Relaxed crystal structures

Co2(TeO3)Cl2 (P21/m), relaxed in r2SCAN+rVV10:
{"group": "P2_1/m", "cell": {"a": 5.029, "b": 6.652, "c": 8.091, "beta": 105.96}, "sites": [["Co", "2a", 0, 0, 0], ["Co", "2e", 0.2481, 0.25, 0.791], ["Te", "2e", 0.5998, 0.25, 0.2556], ["Cl", "2e", 0.1573, 0.25, 0.4947], ["Cl", "2e", 0.7395, 0.25, 0.789], ["O", "2e", 0.2546, 0.25, 0.0718], ["O", "4f", 0.24, 0.5394, 0.8398]]}

CoCl2 (Fd-3m), relaxed in r2SCAN+rVV10:
{"group": "Fd-3m", "origin": 2, "cell": {"a": 9.935}, "sites": [["Co", "16d", 0.5, 0.5, 0.5], ["Cl", "32e", 0.2553, 0.2553, 0.2553]]}

CoCl2 (Cm), relaxed in r2SCAN+rVV10:
{"group": "Cm", "cell": {"a": 12.195, "b": 7.163, "c": 6.036, "beta": 109.83}, "sites": [["Co", "2a", 0, 0.5, 0], ["Co", "4b", 0.2657, 0.2492, 0.0184], ["Co", "2a", 0.0765, 0, 0.3879], ["Cl", "2a", 0.8803, 0, 0.2785], ["Cl", "4b", 0.1403, 0.2634, 0.2678], ["Cl", "2a", 0.3811, 0, 0.2589], ["Cl", "2a", 0.1378, 0, 0.7888], ["Cl", "4b", 0.8869, 0.2539, 0.7951], ["Cl", "2a", 0.6427, 0, 0.8031]]}

Co3O4 (Fd-3m), relaxed in r2SCAN+rVV10:
{"group": "Fd-3m", "origin": 2, "cell": {"a": 8.023}, "sites": [["Co", "8a", 0.125, 0.125, 0.125], ["Co", "16d", 0.5, 0.5, 0.5], ["O", "32e", 0.2632, 0.2632, 0.2632]]}

Co5O8 (F-43m), relaxed in r2SCAN+rVV10:
{"group": "F-43m", "cell": {"a": 7.926}, "sites": [["Co", "4a", 0, 0, 0], ["Co", "16e", 0.6225, 0.6225, 0.6225], ["O", "16e", 0.8641, 0.8641, 0.8641], ["O", "16e", 0.39, 0.39, 0.39]]}

CoO2 (Pnma), relaxed in r2SCAN+rVV10:
{"group": "Pbnm", "cell": {"a": 4.243, "b": 9.014, "c": 2.808}, "sites": [["Co", "4c", 0.006, 0.1352, 0.25], ["O", "4c", 0.2179, 0.7885, 0.25], ["O", "4c", 0.7827, 0.9584, 0.25]]}

CoO2 (Pnnm), relaxed in r2SCAN+rVV10:
{"group": "Pnnm", "cell": {"a": 4.35, "b": 4.087, "c": 2.822}, "sites": [["Co", "2a", 0, 0, 0], ["O", "4g", 0.3345, 0.2711, 0]]}

CoO2 (Pbcn), relaxed in r2SCAN+rVV10:
{"group": "Pbcn", "cell": {"a": 4.032, "b": 5.218, "c": 4.735}, "sites": [["Co", "4c", 0, 0.1403, 0.25], ["O", "8d", 0.2556, 0.389, 0.4215]]}

CoO2 (I4/m), relaxed in r2SCAN+rVV10:
{"group": "I4/m", "cell": {"a": 9.343, "c": 2.818}, "sites": [["Co", "8h", 0.3488, 0.1669, 0], ["O", "8h", 0.1542, 0.2013, 0], ["O", "8h", 0.5426, 0.1607, 0]]}

Co3TeO6 (R3), relaxed in r2SCAN+rVV10:
{"group": "R3", "cell": {"a": 5.171, "c": 13.682}, "sites": [["Co", "3a", 0, 0, 0.352], ["Co", "3a", 0, 0, 0.6329], ["Co", "3a", 0, 0, 0.8451], ["Te", "3a", 0, 0, 0.1424], ["O", "9b", 0.291, -0.0069, 0.2333], ["O", "9b", 0.673, 0.9748, 0.7388]]}
